Relaxed point defects in HfZr5C4 (C2/m)

Each is one defect in a periodic cell, named by the atoms that it adds and removes. Nearby atoms may have rearranged, and its site needn't be the most stable one. Unless it was free, the lattice is the bulk crystal's, which may come from another functional.

One interstitial Be atom (BeC32Hf8Zr40), relaxed in r2SCAN with the lattice free:
81
Lattice="1.5952 -6.6667 -6.4965 0 -13.3335 0 -14.4444 -26.667 -0.0283" pbc="T T T"
Hf -5.607 -28.338 -6.493
Hf -5.607 -24.999 -6.493
C -10.574 -36.674 -5.964
C -10.571 -33.335 -6.01
C -10.574 -29.996 -5.964
C -10.571 -40.002 -5.927
C -3.343 -24.999 -5.921
C -3.356 -21.665 -5.938
C -3.356 -18.338 -5.938
C -3.343 -15.004 -5.921
Zr -8.252 -36.671 -5.539
Zr -8.266 -33.335 -5.534
Zr -8.252 -29.999 -5.539
Zr -8.242 -26.668 -5.532
Zr -1.037 -21.672 -5.546
Zr -1.037 -18.331 -5.546
Zr -1.026 -15.006 -5.529
Zr -1.026 -11.664 -5.529
C -13.228 -41.666 -4.911
C -13.228 -38.338 -4.911
C -6.002 -30.005 -4.877
C -5.998 -26.668 -4.872
C -6.002 -23.331 -4.877
C -6.01 -20.002 -4.891
C 1.19 -18.32 -4.904
C 1.19 -8.35 -4.904
Zr -11.023 -38.333 -4.468
Zr -11.03 -35.015 -4.501
Zr -11.03 -31.656 -4.501
Zr -11.023 -28.337 -4.468
Zr -3.793 -20.002 -4.452
Zr -3.785 -26.668 -4.433
Zr -3.79 -23.328 -4.445
Zr -3.79 -16.675 -4.445
Zr -6.419 -28.336 -3.254
Zr -6.419 -25 -3.254
Zr -6.402 -21.664 -3.257
Zr -6.402 -18.34 -3.257
Zr 0.79 -16.686 -3.268
Zr 0.788 -13.335 -3.263
Zr 0.79 -9.984 -3.268
Zr 0.756 -6.668 -3.269
Be -11.302 -33.335 -2.768
Zr -9.051 -30.041 -2.075
Zr -9.042 -26.668 -2.085
Zr -9.051 -23.295 -2.075
Zr -1.842 -18.334 -2.07
Zr -1.837 -15.003 -2.084
Zr -1.837 -11.667 -2.084
Zr -1.842 -8.335 -2.07
Zr -8.996 -20.002 -2.037
C -6.847 -26.668 -1.64
C -6.845 -23.329 -1.639
C -6.787 -20.002 -1.627
C -6.845 -16.674 -1.639
C 0.374 -15.002 -1.648
C 0.374 -11.668 -1.648
C 0.355 -8.345 -1.636
C 0.355 -4.991 -1.636
Zr -11.818 -35.004 -1.006
Zr -11.818 -31.667 -1.006
Zr -11.817 -28.338 -1.021
Zr -11.817 -24.999 -1.021
Zr -4.574 -20.002 -0.971
Zr -4.597 -16.666 -0.985
Zr -4.604 -13.335 -0.99
Zr -4.597 -10.004 -0.985
C -9.502 -28.343 -0.605
C -9.502 -24.994 -0.605
C -9.468 -21.673 -0.552
C -9.468 -18.33 -0.552
C -2.282 -16.669 -0.594
C -2.284 -13.335 -0.602
C -2.282 -10.001 -0.594
C -2.275 -6.668 -0.58
Hf -7.225 -24.999 -0.014
Hf -7.225 -15.004 -0.014
Hf -0.01 -13.335 -0.029
Hf -0.009 -9.999 -0.023
Hf -0.004 -6.668 -0.01
Hf -0.009 -3.338 -0.023
